Relaxed structures from a DFT study of one added water molecule (whole or as two hydroxyls) in amorphous In-Ga-Zn oxide (In:Ga:Zn = 1:3:6)

They can include metastable forms and reference structures, such as a clean host or a free molecule. Learned potentials proposed many of the starting structures, and made any amorphous part.

A periodic cell (Ga21H2In7O85Zn42), relaxed in r2SCAN:
157
Lattice="12.4301 0 0 0 12.4301 0 0 0 12.4301" pbc="T T T"
Ga 3.193 8.387 0.067
Ga 8.275 9.557 0.149
O 0.6 4.403 0.217
Zn 5.588 11.535 0.336
Zn 3.357 1.496 0.532
Zn 6.643 6.71 0.497
H 5.668 9.151 0.487
O 4.91 9.722 0.777
O 7.538 11.116 0.839
Zn 5.148 4.055 0.944
O 3.561 5.235 0.888
Zn 11.382 3.526 1.101
Ga 8.807 12.41 1.195
Ga 1.99 4.378 1.393
Zn 11.312 8.593 1.369
O 9.383 8.884 1.401
O 4.464 0.211 1.451
O 11.504 6.531 1.479
Zn 9.586 5.895 1.684
O 0.593 9.913 1.679
O 2.481 2.683 1.806
O 2.729 8.166 1.802
O 10.62 12.155 1.825
O 9.616 3.915 1.988
O 5.801 6.371 2.165
O 7.935 1.107 2.296
O 5.922 2.976 2.274
Zn 7.901 3.076 2.467
Zn 6.083 0.629 2.636
Zn 0.029 11.587 2.586
O 1.61 0.253 2.684
Zn 4.894 9.694 2.728
O 12.212 2.963 2.758
In 3.655 6.522 2.76
O 1.706 5.442 2.887
Ga 1.276 1.987 3.126
Zn 0.207 6.79 3.089
Ga 1.778 9.316 3.107
Zn 3.45 12.286 3.15
O 8.519 6.534 3.253
O 5.977 11.18 3.379
O 11.272 8.286 3.462
In 9.203 8.6 3.506
Ga 6.469 7.269 3.607
H 6.793 10.703 3.59
Zn 10.179 0.055 3.748
Zn 10.573 3.328 3.668
O 3.248 10.383 3.653
O 4.674 8.037 3.867
O 7.245 8.935 3.966
O 4.786 1.008 4.187
In 5.205 3.192 4.223
O 1.609 7.769 4.171
O 0.581 10.419 4.24
O 7.405 3.692 4.386
O 4.13 4.989 4.416
O 9.716 1.791 4.491
O 12.073 0.519 4.555
O 2.127 2.639 4.621
Zn 2.174 4.528 4.573
O 9.77 10.751 4.568
O 10.499 4.679 5.083
In 8.436 5.403 5.072
Zn 3.933 9.351 5.206
In 11.38 9.414 5.252
Zn 8.034 2.17 5.412
O 6.643 6.595 5.35
Ga 0.825 11.84 5.397
O 7.385 0.356 5.685
Ga 5.583 0.575 5.837
O 9.488 8.241 5.779
Zn 11.001 1.428 5.88
O 0.987 5.14 5.96
Zn 4.949 5.896 6.011
Zn 1.435 7.032 5.956
Zn 7.277 8.525 5.954
Zn 8.622 11.355 6.036
O 2.122 0.279 6.304
O 5.432 2.416 6.25
Ga 11.824 4.391 6.31
Zn 2.101 2.194 6.463
O 5.333 8.933 6.543
O 12.228 7.969 6.629
O 2.672 9.69 6.765
O 12.274 10.869 6.751
O 12.131 2.624 6.905
O 3.235 6.49 6.891
O 8.633 5.829 7.128
O 9.998 0.235 7.166
O 8.381 2.78 7.22
O 7.782 10.031 7.218
In 10.362 7.089 7.283
O 5.011 11.987 7.281
Zn 3.063 11.517 7.456
O 3.102 3.432 7.586
Zn 3.892 8.219 7.594
Zn 0.927 9.363 7.554
O 5.571 5.012 7.697
Ga 5.022 3.268 7.809
Zn 5.924 10.29 7.808
O 11.124 5.117 7.916
Ga 11.3 11.681 8.118
Ga 8.752 1.282 8.165
Zn 9.203 4.199 8.195
Ga 2.822 5.186 8.211
Zn 7.071 6.039 8.383
Ga 11.83 2.188 8.721
O 1.315 6.151 8.838
O 10.454 10.361 8.941
O 7.55 0.267 9.01
O 12.416 0.472 8.957
In 8.571 9.305 8.995
Zn 5.33 0.112 9.23
O 10.037 2.294 9.241
O 6.937 7.801 9.188
O 5.196 2.202 9.347
O 9.973 7.748 9.259
Ga 12.285 5.175 9.395
O 3.416 8.3 9.387
O 0.701 9.033 9.394
O 3.129 11.927 9.362
O 0.405 3.433 9.587
O 8.335 5.108 9.72
O 5.487 10.139 9.762
O 3.489 4.759 9.891
Ga 1.777 7.652 9.909
Zn 3.48 10.169 10.044
Zn 11.318 9.073 10.101
Zn 1.526 0.124 10.29
Zn 3.47 2.907 10.361
Ga 5.851 8.457 10.525
Zn 9.608 6.422 10.658
Zn 7.951 11.94 10.733
O 11.446 5.894 10.795
O 8.584 10.129 10.869
Ga 6.094 2.015 11.085
O 6.041 0.175 11.175
O 2.212 1.724 11.247
Zn 9.583 2.174 11.158
O 7.732 2.808 11.416
Ga 7.647 4.65 11.359
Zn 3.992 5.752 11.408
Zn 0.673 2.857 11.455
O 4.603 7.568 11.611
O 1.889 7.113 11.659
O 2.513 9.91 11.725
O 0.355 11.806 11.676
O 9.339 0.364 11.879
O 5.987 5.148 11.893
O 11.854 8.89 11.92
O 4.67 2.68 12
O 11.321 2.249 12.054
O 6.91 8.422 12.131
Ga 0.762 10.126 12.24
O 8.633 5.93 12.339
Zn 0.159 6.388 12.289
Zn 11.313 0.296 12.382

A periodic cell (Ga21H2In7O85Zn42), relaxed in HSE06:
157
Lattice="12.4301 0 0 0 12.4301 0 0 0 12.4301" pbc="T T T"
Ga 3.169 8.368 0.042
O 0.608 4.399 0.224
Ga 8.252 9.565 0.16
Zn 5.583 11.549 0.324
Zn 3.395 1.511 0.538
Zn 6.699 6.702 0.514
H 5.654 9.159 0.451
O 4.903 9.74 0.716
O 7.535 11.132 0.836
Zn 5.162 4.06 0.929
O 3.578 5.246 0.871
Zn 11.401 3.498 1.118
Ga 8.811 12.409 1.2
Ga 2.013 4.39 1.375
Zn 11.286 8.603 1.367
O 9.357 8.897 1.413
O 4.489 0.217 1.47
O 11.503 6.542 1.479
Zn 9.595 5.873 1.693
O 0.597 9.916 1.692
O 2.485 2.694 1.789
O 2.791 8.197 1.805
O 10.616 12.154 1.833
O 9.623 3.897 1.988
O 5.811 6.424 2.167
O 7.929 1.08 2.317
O 5.939 3.034 2.279
Zn 7.902 3.052 2.48
Zn 4.77 9.652 2.648
Zn 0.044 11.594 2.61
O 1.617 0.269 2.697
Zn 6.127 0.495 2.71
In 3.676 6.52 2.74
O 12.227 2.968 2.78
O 1.741 5.455 2.863
Ga 1.299 2.004 3.116
Zn 0.202 6.786 3.08
Ga 1.758 9.314 3.117
Zn 3.459 12.287 3.151
O 8.532 6.528 3.259
O 5.92 11.064 3.388
O 11.256 8.299 3.459
In 9.202 8.579 3.51
Ga 6.446 7.298 3.63
H 6.692 10.522 3.619
Zn 10.572 3.325 3.672
O 3.213 10.386 3.66
Zn 10.173 0.044 3.757
O 4.657 8.036 3.876
O 7.268 8.93 3.997
O 4.825 0.994 4.197
In 5.233 3.184 4.211
O 1.576 7.766 4.15
O 0.567 10.414 4.259
O 7.417 3.687 4.404
O 4.153 4.975 4.4
O 9.723 1.786 4.493
O 12.062 0.496 4.566
O 2.155 2.642 4.608
Zn 2.192 4.531 4.551
O 9.772 10.749 4.591
O 10.485 4.676 5.085
In 8.429 5.405 5.064
Zn 3.964 9.39 5.202
In 11.368 9.413 5.248
Zn 8.054 2.167 5.429
O 6.644 6.596 5.351
Ga 0.808 11.829 5.417
O 7.383 0.355 5.676
O 9.499 8.243 5.788
Ga 5.595 0.591 5.864
Zn 11.001 1.418 5.885
O 0.965 5.141 5.904
Zn 1.42 7.026 5.938
Zn 4.945 5.883 6
Zn 7.287 8.523 5.975
Zn 8.618 11.356 6.05
O 5.422 2.428 6.248
O 2.105 0.278 6.31
Ga 11.816 4.396 6.298
Zn 2.131 2.194 6.443
O 12.221 7.971 6.616
O 5.334 8.94 6.552
O 2.668 9.699 6.76
O 12.257 10.864 6.766
O 12.109 2.637 6.904
O 3.229 6.484 6.882
O 8.637 5.839 7.114
O 10.002 0.243 7.183
O 8.392 2.778 7.233
O 7.79 10.03 7.241
In 10.362 7.096 7.279
O 5.013 11.994 7.288
Zn 0.92 9.36 7.545
Zn 3.064 11.524 7.453
O 3.105 3.442 7.585
Zn 3.871 8.222 7.576
O 5.569 5.018 7.698
Ga 5.021 3.279 7.806
Zn 5.929 10.293 7.813
O 11.131 5.133 7.901
Ga 11.296 11.684 8.131
Ga 8.767 1.292 8.185
Zn 9.204 4.214 8.18
Ga 2.841 5.195 8.214
Zn 7.075 6.051 8.377
Ga 11.832 2.189 8.712
O 1.324 6.137 8.84
O 7.56 0.298 9.029
O 12.415 0.477 8.957
In 8.579 9.311 9.007
O 10.436 10.397 8.983
O 10.05 2.299 9.248
O 6.951 7.81 9.198
O 9.975 7.76 9.242
Zn 5.272 0.108 9.252
O 5.195 2.209 9.338
Ga 12.288 5.173 9.378
O 3.381 8.302 9.364
O 0.681 9.011 9.38
O 3.128 11.917 9.365
O 0.393 3.434 9.585
O 8.339 5.116 9.713
O 5.475 10.131 9.76
O 3.505 4.764 9.885
Ga 1.762 7.647 9.905
Zn 3.471 10.152 10.048
Zn 11.318 9.086 10.104
Zn 1.53 0.136 10.3
Zn 3.483 2.912 10.359
Ga 5.866 8.467 10.531
Zn 9.616 6.42 10.639
Zn 7.949 11.943 10.735
O 11.451 5.897 10.773
O 8.544 10.122 10.875
Ga 6.108 2.018 11.06
O 6.029 0.185 11.164
O 2.223 1.737 11.247
Zn 9.593 2.168 11.158
Ga 7.661 4.652 11.348
O 7.737 2.817 11.396
Zn 4.056 5.75 11.39
Zn 0.672 2.86 11.45
O 4.585 7.585 11.571
O 1.858 7.127 11.659
O 2.49 9.897 11.72
O 0.364 11.816 11.693
O 9.335 0.367 11.89
O 6.014 5.163 11.891
O 11.829 8.931 11.932
O 4.695 2.686 11.986
O 11.328 2.243 12.062
O 6.9 8.419 12.143
O 8.646 5.919 12.336
Zn 0.145 6.364 12.284
Ga 0.755 10.135 12.255
Zn 11.31 0.292 12.392

A periodic cell (Ga21H2In7O85Zn42), relaxed in r2SCAN:
157
Lattice="12.4301 0 0 0 12.4301 0 0 0 12.4301" pbc="T T T"
Ga 3.458 8.662 0.157
Ga 8.188 9.499 0.172
Zn 5.472 11.468 0.189
O 0.568 4.391 0.254
Zn 3.307 1.502 0.516
Zn 6.185 6.864 0.476
O 4.903 9.748 0.709
Zn 5.119 4.099 0.915
O 3.503 5.241 0.932
O 7.503 11.081 0.93
Zn 11.347 3.52 1.129
Ga 8.791 12.403 1.201
O 4.455 0.216 1.417
Ga 1.946 4.359 1.445
Zn 11.266 8.588 1.379
O 11.507 6.552 1.507
O 9.339 8.922 1.457
Zn 9.565 5.895 1.707
O 0.595 9.919 1.706
O 2.486 2.674 1.837
O 2.787 8.238 1.808
O 10.6 12.163 1.844
O 9.625 3.911 2.071
O 7.872 1.145 2.224
O 5.715 6.379 2.231
O 5.876 3.023 2.298
H 6.771 10.95 2.318
Zn 5.964 0.967 2.394
Zn 7.906 3.109 2.501
Zn 4.732 9.591 2.585
Zn 0.031 11.593 2.596
O 1.624 0.24 2.697
O 12.234 2.958 2.781
In 3.581 6.544 2.822
O 1.666 5.434 2.93
Zn 0.188 6.798 3.119
Ga 1.775 9.337 3.133
O 6.204 10.915 3.15
Zn 3.471 12.281 3.139
Ga 1.287 1.97 3.158
O 8.486 6.537 3.285
O 11.28 8.29 3.496
In 9.208 8.579 3.552
Zn 10.601 3.309 3.706
Ga 6.441 7.272 3.651
H 6.709 10.197 3.691
O 3.276 10.402 3.683
Zn 10.196 0.029 3.77
O 4.664 8.063 3.903
O 4.878 0.928 4.144
O 7.26 8.919 4.093
O 1.655 7.763 4.168
In 5.168 3.199 4.265
O 0.591 10.419 4.273
O 7.373 3.68 4.409
O 9.715 1.765 4.492
O 4.102 4.993 4.45
O 12.087 0.524 4.57
O 2.189 2.615 4.637
Zn 2.156 4.509 4.606
O 9.777 10.743 4.599
O 10.479 4.664 5.106
In 8.421 5.386 5.099
Zn 3.932 9.351 5.238
In 11.38 9.419 5.286
Zn 8.041 2.155 5.411
O 6.629 6.585 5.382
Ga 0.824 11.841 5.432
O 7.4 0.346 5.712
Ga 5.604 0.57 5.85
O 9.493 8.24 5.811
Zn 10.998 1.422 5.897
O 0.959 5.15 5.955
Zn 4.937 5.896 6.035
Zn 1.44 7.036 5.974
Zn 7.292 8.474 6.071
Zn 8.632 11.343 6.071
O 2.114 0.292 6.333
O 5.373 2.396 6.256
Ga 11.805 4.394 6.33
Zn 2.077 2.209 6.496
O 12.235 7.971 6.644
O 5.336 8.955 6.569
O 2.672 9.7 6.788
O 12.262 10.875 6.783
O 12.137 2.624 6.915
O 3.241 6.511 6.895
O 8.624 5.835 7.143
O 10.004 0.239 7.188
O 8.399 2.793 7.208
In 10.358 7.088 7.311
O 7.795 10.041 7.259
O 5.017 11.984 7.288
Zn 3.069 11.529 7.468
O 3.085 3.458 7.604
Zn 3.911 8.224 7.627
Zn 0.931 9.365 7.572
O 5.552 5.004 7.71
Ga 4.997 3.268 7.821
O 11.122 5.122 7.932
Zn 5.935 10.289 7.856
Ga 8.753 1.3 8.168
Zn 9.17 4.213 8.238
Ga 2.849 5.218 8.236
Ga 11.294 11.683 8.159
Zn 7.05 6.039 8.421
Ga 11.823 2.199 8.737
O 1.336 6.194 8.805
O 7.529 0.305 9.004
O 12.411 0.483 8.985
O 10.431 10.396 9.014
O 6.867 7.858 9.07
In 8.554 9.317 9.056
Zn 5.316 0.144 9.232
O 10.03 2.305 9.256
O 9.956 7.764 9.272
O 5.175 2.218 9.361
Ga 12.33 5.197 9.374
O 3.405 8.3 9.411
O 0.683 9.061 9.412
O 3.132 11.95 9.374
O 0.403 3.445 9.598
O 8.293 5.134 9.736
O 5.484 10.149 9.809
O 3.475 4.794 9.929
Ga 1.751 7.685 9.944
Zn 3.474 10.175 10.011
Zn 11.306 9.063 10.125
Zn 1.521 0.126 10.313
Zn 3.467 2.95 10.398
Ga 5.894 8.454 10.537
O 11.536 6.002 10.74
Zn 9.661 6.406 10.658
Zn 7.942 11.98 10.716
O 8.51 10.175 10.919
Ga 6.094 2.055 11.09
O 6.038 0.204 11.177
Zn 9.561 2.194 11.182
O 2.192 1.745 11.254
O 7.727 2.828 11.412
Ga 7.692 4.698 11.443
Zn 0.641 2.868 11.467
Zn 3.571 5.887 11.477
O 4.628 7.544 11.637
O 1.886 7.06 11.653
O 2.474 9.907 11.674
O 0.36 11.811 11.715
O 9.32 0.362 11.894
O 7.14 8.169 11.934
O 11.832 8.902 11.949
O 4.66 2.671 12.025
O 6.041 5.148 11.982
O 11.299 2.246 12.074
O 8.939 5.729 12.313
Zn 0.153 6.384 12.316
Ga 0.753 10.114 12.264
Zn 11.295 0.29 12.381

A periodic cell (Ga21H2In7O85Zn42), relaxed in HSE06:
157
Lattice="12.4301 0 0 0 12.4301 0 0 0 12.4301" pbc="T T T"
Ga 3.471 8.674 0.165
Ga 8.181 9.504 0.178
Zn 5.478 11.481 0.207
O 0.574 4.382 0.263
Zn 3.312 1.512 0.508
Zn 6.179 6.853 0.462
O 4.898 9.761 0.718
Zn 5.126 4.09 0.902
O 3.513 5.237 0.925
O 7.505 11.086 0.934
Zn 11.362 3.489 1.14
Ga 8.792 12.404 1.2
O 4.458 0.229 1.423
Ga 1.958 4.365 1.44
Zn 11.251 8.595 1.372
O 11.512 6.566 1.504
O 9.326 8.928 1.465
Zn 9.572 5.886 1.697
O 0.61 9.928 1.717
O 2.482 2.678 1.827
O 2.804 8.237 1.811
O 10.592 12.159 1.849
O 9.635 3.908 2.066
O 7.87 1.147 2.211
O 5.713 6.402 2.229
O 5.883 3.041 2.31
H 6.771 10.947 2.324
Zn 5.959 0.992 2.4
Zn 7.919 3.101 2.51
Zn 4.727 9.583 2.593
Zn 0.044 11.594 2.62
O 1.629 0.25 2.726
O 12.24 2.953 2.796
In 3.595 6.542 2.806
O 1.693 5.444 2.918
Zn 0.193 6.806 3.108
Ga 1.779 9.338 3.138
Zn 3.48 12.283 3.145
Ga 1.302 1.981 3.155
O 6.212 10.894 3.152
O 8.49 6.528 3.285
O 11.266 8.303 3.491
In 9.204 8.557 3.55
Zn 10.599 3.311 3.706
Ga 6.435 7.269 3.658
H 6.717 10.178 3.681
O 3.277 10.399 3.687
Zn 10.187 0.019 3.774
O 4.656 8.05 3.911
O 7.265 8.904 4.087
O 4.888 0.942 4.155
O 1.637 7.768 4.161
In 5.204 3.213 4.273
O 0.595 10.411 4.29
O 7.388 3.681 4.417
O 4.119 4.982 4.445
O 9.717 1.763 4.488
O 12.066 0.494 4.579
O 2.181 2.623 4.637
Zn 2.168 4.513 4.597
O 9.774 10.738 4.616
O 10.468 4.661 5.108
In 8.424 5.393 5.095
Zn 3.928 9.344 5.243
In 11.371 9.418 5.274
Zn 8.059 2.156 5.424
O 6.631 6.576 5.377
Ga 0.808 11.832 5.444
O 7.4 0.349 5.715
O 9.497 8.232 5.803
Ga 5.613 0.583 5.856
Zn 10.99 1.412 5.898
O 0.94 5.152 5.921
Zn 4.934 5.894 6.033
Zn 1.423 7.03 5.965
Zn 7.289 8.475 6.065
Zn 8.629 11.343 6.085
O 2.095 0.287 6.338
O 5.379 2.407 6.256
Ga 11.798 4.398 6.322
Zn 2.101 2.203 6.485
O 12.221 7.976 6.631
O 5.331 8.946 6.577
O 2.668 9.696 6.795
O 12.245 10.87 6.79
O 12.107 2.633 6.914
O 3.236 6.504 6.894
O 8.626 5.844 7.132
O 10.001 0.243 7.203
O 8.406 2.791 7.218
In 10.352 7.097 7.305
O 7.8 10.029 7.272
O 5.02 11.987 7.282
Zn 3.073 11.532 7.46
O 3.091 3.46 7.605
Zn 3.894 8.219 7.629
Zn 0.915 9.362 7.565
O 5.551 5.007 7.713
Ga 4.999 3.274 7.82
Zn 5.937 10.285 7.849
O 11.123 5.14 7.917
Ga 8.758 1.306 8.182
Zn 9.17 4.224 8.224
Ga 2.857 5.22 8.24
Ga 11.287 11.684 8.165
Zn 7.052 6.045 8.423
Ga 11.815 2.199 8.729
O 1.339 6.183 8.802
O 7.532 0.325 9.017
O 12.403 0.488 8.982
O 10.42 10.416 9.037
O 6.883 7.861 9.089
In 8.56 9.316 9.062
Zn 5.287 0.139 9.241
O 10.034 2.302 9.261
O 9.959 7.773 9.256
O 5.177 2.22 9.354
Ga 12.328 5.199 9.358
O 3.389 8.29 9.41
O 0.677 9.046 9.403
O 3.129 11.936 9.371
O 0.382 3.448 9.591
O 8.295 5.133 9.73
O 5.473 10.14 9.8
O 3.477 4.798 9.928
Ga 1.742 7.678 9.943
Zn 3.465 10.16 10.013
Zn 11.311 9.074 10.125
Zn 1.52 0.136 10.313
Zn 3.485 2.953 10.396
Ga 5.904 8.464 10.543
Zn 9.664 6.398 10.641
O 11.536 5.998 10.723
Zn 7.938 11.976 10.718
O 8.486 10.166 10.917
Ga 6.106 2.048 11.072
O 6.032 0.204 11.174
O 2.195 1.758 11.245
Zn 9.566 2.181 11.181
O 7.73 2.83 11.397
Ga 7.701 4.694 11.435
Zn 0.634 2.874 11.457
Zn 3.559 5.904 11.472
O 1.869 7.045 11.643
O 4.625 7.557 11.632
O 2.468 9.89 11.678
O 0.373 11.815 11.728
O 9.319 0.356 11.897
O 4.678 2.662 12.015
O 6.058 5.141 11.981
O 7.125 8.185 11.951
O 11.824 8.935 11.956
O 11.303 2.235 12.079
O 8.938 5.728 12.303
Zn 0.144 6.36 12.307
Ga 0.758 10.12 12.278
Zn 11.293 0.28 12.388
